Relaxed crystal structures

BaUO4 (P21/c), relaxed in r2SCAN+rVV10:
{"group": "P2_1/c", "cell": {"a": 5.848, "b": 5.877, "c": 5.722, "beta": 94.35}, "sites": [["Ba", "2d", 0.5, 0.5, 0], ["U", "2a", 0, 0, 0], ["O", "4e", 0.2974, 0.1248, 0.0746], ["O", "4e", 0.1294, 0.7929, 0.7295]]}

BaUO4 (I41/a), relaxed in r2SCAN+rVV10:
{"group": "I4_1/a", "origin": 2, "cell": {"a": 5.797, "c": 10.932}, "sites": [["Ba", "4b", 0, 0.25, 0.625], ["U", "4a", 0, 0.25, 0.125], ["O", "16f", 0.2118, 0.0453, 0.2276]]}

BeUO4 (Cmcm), relaxed in r2SCAN+rVV10:
{"group": "Cmcm", "cell": {"a": 5.402, "b": 7.432, "c": 7.106}, "sites": [["Be", "4c", 0, 0.3685, 0.25], ["U", "4a", 0, 0, 0], ["O", "8f", 0, 0.2508, 0.0522], ["O", "8g", 0.2407, -0.0246, 0.25]]}

RaUO4 (R-3m), relaxed in r2SCAN+rVV10:
{"group": "R-3m", "cell": {"a": 3.982, "c": 20.222}, "sites": [["Ra", "3a", 0, 0, 0], ["U", "3b", 0, 0, 0.5], ["O", "6c", 0, 0, 0.1436], ["O", "6c", 0, 0, 0.4028]]}

BaUO4 (P-1), relaxed in r2SCAN+rVV10:
{"group": "P-1", "cell": {"a": 6.957, "b": 7.741, "c": 6.534, "alpha": 93.11, "beta": 102.28, "gamma": 136.94}, "sites": [["Ba", "2i", 0.3276, 0.6271, 0.3709], ["U", "1a", 0, 0, 0], ["U", "1d", 0.5, 0, 0], ["O", "2i", 0.2359, 0.2216, 0.3017], ["O", "2i", 0.7251, 0.1904, 0.3189], ["O", "2i", 0.4089, 0.2113, -0.0557], ["O", "2i", 0.0875, 0.7721, 0.0468]]}

RaUO4 (P-1), relaxed in r2SCAN+rVV10:
{"group": "P-1", "cell": {"a": 6.965, "b": 7.967, "c": 6.706, "alpha": 95.46, "beta": 101.1, "gamma": 136.39}, "sites": [["Ra", "2i", 0.3418, 0.6385, 0.3669], ["U", "1a", 0, 0, 0], ["U", "1d", 0.5, 0, 0], ["O", "2i", 0.2273, 0.2192, 0.2985], ["O", "2i", 0.7277, 0.1917, 0.3124], ["O", "2i", 0.4118, 0.2083, -0.0447], ["O", "2i", 0.0916, 0.7832, 0.0471]]}
